Relaxed structures: In0.6875Al0.0625Ga0.25As/In0.5Ga0.5As on InP(001)

Each layer is strained to the substrate's lattice, and an alloy is one quasirandom cell.

A superlattice of the two layers (Al2As48Ga17In29), relaxed in r2SCAN:
96
Lattice="8.3226 0 0 0 8.3226 0 0 0 35.6053" pbc="T T T"
Al 4.174 4.182 0.721
Ga 8.309 4.179 0.688
In 4.173 8.297 0.75
In 8.308 8.297 0.745
As 2.073 4.202 2.049
As 6.248 4.168 2.067
As 2.077 8.292 2.304
As 6.243 8.313 2.324
In 2.075 2.164 3.718
In 6.247 2.162 3.749
In 2.075 6.16 3.806
In 6.247 6.155 3.774
As 0.006 2.189 5.314
As 4.155 2.19 5.306
As 4.182 6.133 5.369
As 8.302 6.134 5.378
In 4.184 0.024 6.797
In 8.3 0.024 6.801
Ga 4.178 4.136 6.785
Ga 8.307 4.136 6.79
As 2.082 4.154 8.101
As 6.241 4.07 8.19
As 2.081 8.32 8.325
As 6.243 0.106 8.413
In 2.082 2.152 9.773
Ga 6.243 2.159 9.769
In 2.08 6.162 9.771
In 6.241 6.178 9.77
As 4.259 2.198 11.236
As 8.228 2.198 11.243
As 0 6.139 11.342
As 4.16 6.14 11.338
In 4.177 0.034 12.737
In 8.305 0.033 12.744
Al 4.178 4.141 12.73
Ga 8.303 4.142 12.751
As 2.095 4.117 14.082
As 6.225 4.152 14.11
As 2.081 0.03 14.289
As 6.24 0.01 14.318
In 2.1 6.175 15.726
In 2.102 2.141 15.818
In 6.221 2.146 15.793
In 6.223 6.178 15.765
As 8.306 2.191 17.35
As 0.01 6.134 17.289
As 4.179 2.092 17.424
As 4.152 6.223 17.362
Ga 4.177 8.293 18.746
Ga 4.172 4.181 18.752
Ga 8.305 4.185 18.76
In 8.305 8.304 18.766
As 2.081 4.165 20.075
As 6.232 4.244 20.145
As 2.195 0.002 20.172
As 6.126 8.228 20.244
Ga 6.195 6.199 21.648
In 2.128 2.12 21.692
In 6.2 2.11 21.686
In 2.117 6.208 21.687
As 8.202 6.242 23.061
As 0.001 2.072 23.192
As 4.275 6.137 23.189
As 4.166 2.188 23.321
Ga 4.206 4.204 24.709
In 8.285 4.199 24.692
In 4.201 8.285 24.709
In 8.276 8.276 24.701
As 2.187 4.269 26.107
As 6.141 4.165 26.225
As 2.076 8.212 26.218
As 6.239 0.004 26.337
In 2.117 2.112 27.617
Ga 6.204 2.116 27.639
Ga 2.121 6.206 27.609
Ga 6.21 6.214 27.623
As 0.003 6.14 28.915
As 8.218 2.184 29.026
As 4.167 6.244 29.033
As 4.266 2.071 29.144
Ga 4.195 4.194 30.431
Ga 8.284 4.201 30.41
In 8.29 8.286 30.433
Ga 4.205 8.281 30.473
As 2.074 4.168 31.704
As 6.243 4.27 31.834
As 2.174 8.321 31.844
As 6.159 8.207 31.973
In 2.099 2.134 33.339
In 6.226 2.124 33.354
In 2.095 6.193 33.35
Ga 6.226 6.187 33.383
As 8.235 6.153 34.817
As 0.006 2.164 34.901
As 4.156 2.181 34.938
As 4.248 6.135 34.851
